Relaxed surfaces of TeTi2O6 (C2)

Miller indices refer to the conventional cell with roughly a = 9.8 Å, b = 3.8 Å, c = 6.8 Å, beta = 119.0°. A slab's termination, or an adsorbate's site, needn't be the most stable one. Unless it was free, the lattice is the bulk crystal's, which may come from another functional.

A (10-1) slab (24 O, 4 Te and 8 Ti atoms), relaxed in r2SCAN+rVV10 with the first 16 atoms held:
36
Lattice="3.7835 0 0 0 9.053 0 0 0 26.6891" pbc="T T F"
O 3.758 2.888 10.922
Ti 1.898 3.084 11.272
O 1.741 7.736 11.406
Te 0.405 0 11.727
O 1.741 1.317 12.049
Ti 1.898 5.969 12.182
O 3.758 6.165 12.533
O 1.992 4.051 12.87
O 0.101 8.592 13.819
O 1.866 6.478 14.156
Ti 0.006 6.674 14.507
O 3.632 2.273 14.64
Te 2.297 3.59 14.962
O 3.632 4.907 15.283
Ti 0.006 0.506 15.417
O 1.866 0.702 15.767
O 3.729 1.313 7.456
O 1.859 8.23 7.696
Ti 0.167 8.625 8.114
O 3.701 4.232 8.325
Te 2.393 5.566 8.636
Ti 3.757 2.365 8.9
O 3.712 6.817 9.053
O 1.876 2.59 9.313
O 0.241 0.462 9.739
O 1.988 5.067 10.492
O 0.097 7.576 16.197
O 2.133 3.128 16.951
O 3.767 1 17.376
O 1.82 5.825 17.636
Ti 1.865 1.225 17.789
Te 0.501 7.076 18.054
O 1.81 8.411 18.364
Ti 2.059 4.018 18.575
O 3.751 4.413 18.993
O 1.837 2.277 19.234

A (001) slab (18 O, 3 Te and 6 Ti atoms), relaxed in r2SCAN+rVV10 with the first 14 atoms held:
27
Lattice="3.7835 0 0 -1.8918 4.832 0 0 0 31.6598" pbc="T T F"
Te 0.405 0 11.547
O -0.151 3.638 12.19
O 0.101 1.057 13.41
Ti 0.006 2.846 13.95
O 1.866 3.225 14.079
O -0.026 4.545 15.075
Ti 0.006 0.093 15.205
O 0.101 1.881 15.745
O 1.741 4.132 16.964
Te 0.405 2.938 17.607
O 1.741 1.744 18.25
O 0.101 3.995 19.47
Ti 1.898 0.952 20.009
O -0.026 1.332 20.139
O 1.737 2.869 7.327
O 1.814 0.143 7.851
Ti 1.847 4.494 8.047
O -0.103 1.494 8.908
Ti 1.812 1.845 8.892
O 1.966 3.658 9.663
O 1.7 1.126 10.794
O 1.878 2.669 21.074
Ti -0.016 2.952 21.292
O 0.066 4.826 21.865
O -0.091 2.037 22.896
Te 2.458 0.729 23.632
O 1.844 4.349 24.05
